Relaxed point defects in SiCu2Se3 (Cc)

Each is one defect in a periodic cell, named by the atoms that it adds and removes. Nearby atoms may have rearranged, and its site needn't be the most stable one. Unless it was free, the lattice is the bulk crystal's, which may come from another functional.

One interstitial H atom (Cu16HSe24Si8, charge +1), loosely relaxed in r2SCAN:
49
Lattice="-5.4056 5.8632 6.3792 -5.4056 -5.8632 6.3792 7.9475 5.8632 6.2747" pbc="T T T"
Se 0.04 0.923 2.335
Si -1.129 -1.006 3.089
Cu -1.021 2.892 3.177
Se 2.397 5.04 5.449
Se -0.977 -0.934 5.514
Se -4.342 4.945 5.545
Se -4.366 -3.004 5.628
Se -1.245 2.879 5.566
Se -4.369 0.999 5.651
H 0.138 2.681 6.243
Si -2.229 0.887 6.318
Cu -2.091 -2.888 6.391
Cu -5.375 -1.013 6.435
Cu -5.426 2.989 6.438
Cu 4.675 4.842 6.392
Cu -2.066 4.938 6.461
Cu 1.865 3.075 6.593
Se -2.041 0.93 8.694
Se 1.314 6.802 8.661
Se -2.051 -2.856 8.784
Se -5.366 -0.98 8.834
Se -5.395 3.016 8.822
Se 1.237 2.984 8.826
Se -2.042 4.871 8.84
Se 4.632 4.86 8.781
Si -3.19 -1.02 9.432
Si 0.142 4.892 9.433
Cu 3.542 2.856 9.5
Cu 3.615 6.877 9.518
Cu -6.395 1.019 9.605
Cu 0.246 0.959 9.591
Cu -3.125 2.882 9.591
Cu -3.069 6.885 9.576
Cu 0.22 8.741 9.56
Se 0.277 4.928 11.835
Se 0.254 8.714 11.945
Se -6.4 1.008 12.004
Se 0.271 0.992 11.982
Se -3.095 2.888 11.975
Se -3.04 6.861 11.982
Si -4.229 1.049 12.637
Si 2.454 1.02 12.576
Si -0.854 6.856 12.606
Cu -0.817 2.974 12.727
Cu -4.082 4.88 12.796
Se -0.746 6.785 15.012
Se -0.777 3.013 15.124
Se -4.092 4.859 15.183
Si -1.91 4.863 15.787

One interstitial H atom (Cu16HSe24Si8, charge -1), loosely relaxed in r2SCAN:
49
Lattice="-5.4056 5.8632 6.3792 -5.4056 -5.8632 6.3792 7.9475 5.8632 6.2747" pbc="T T T"
Se 0.073 0.932 2.336
Si -1.086 -0.995 3.107
Cu -1.017 2.885 3.219
Se -0.958 -0.919 5.517
Se -4.378 4.941 5.515
Se 2.389 4.912 5.487
Se -0.993 2.864 5.614
Se -4.356 -2.979 5.684
Se -4.306 0.977 5.699
Si -2.119 1.018 6.27
Cu -2.139 4.882 6.342
Cu -2.062 -2.879 6.396
Cu 1.353 2.846 6.354
Cu -5.418 2.959 6.412
Cu 4.678 4.859 6.375
Cu -5.446 -0.991 6.469
H 0.235 4.943 7.075
Si 0.195 4.834 8.563
Se -1.995 0.921 8.688
Se 1.381 6.876 8.686
Se -2.023 -2.843 8.792
Se 1.377 2.919 8.78
Se -5.376 3.022 8.81
Se -2.067 4.856 8.769
Se 4.679 4.896 8.783
Se -5.325 -0.987 8.868
Si -3.149 -1.002 9.481
Cu -6.375 1.017 9.609
Cu 0.276 0.982 9.596
Cu -3.089 2.865 9.561
Cu 3.641 2.908 9.57
Cu -3.013 6.878 9.568
Cu 3.664 6.901 9.578
Cu 0.238 8.781 9.604
Se 0.305 4.958 11.807
Se -3.055 2.836 11.936
Se -6.391 1.022 12.003
Se 0.272 1.026 11.999
Se -2.964 6.788 11.957
Se 0.25 8.701 11.984
Si 2.456 1.029 12.574
Si -0.781 6.757 12.606
Si -4.193 1.012 12.67
Cu -0.785 3.066 12.727
Cu -4.041 4.834 12.752
Se -0.735 6.805 15.046
Se -0.765 3.031 15.132
Se -4.077 4.871 15.152
Si -1.897 4.88 15.773
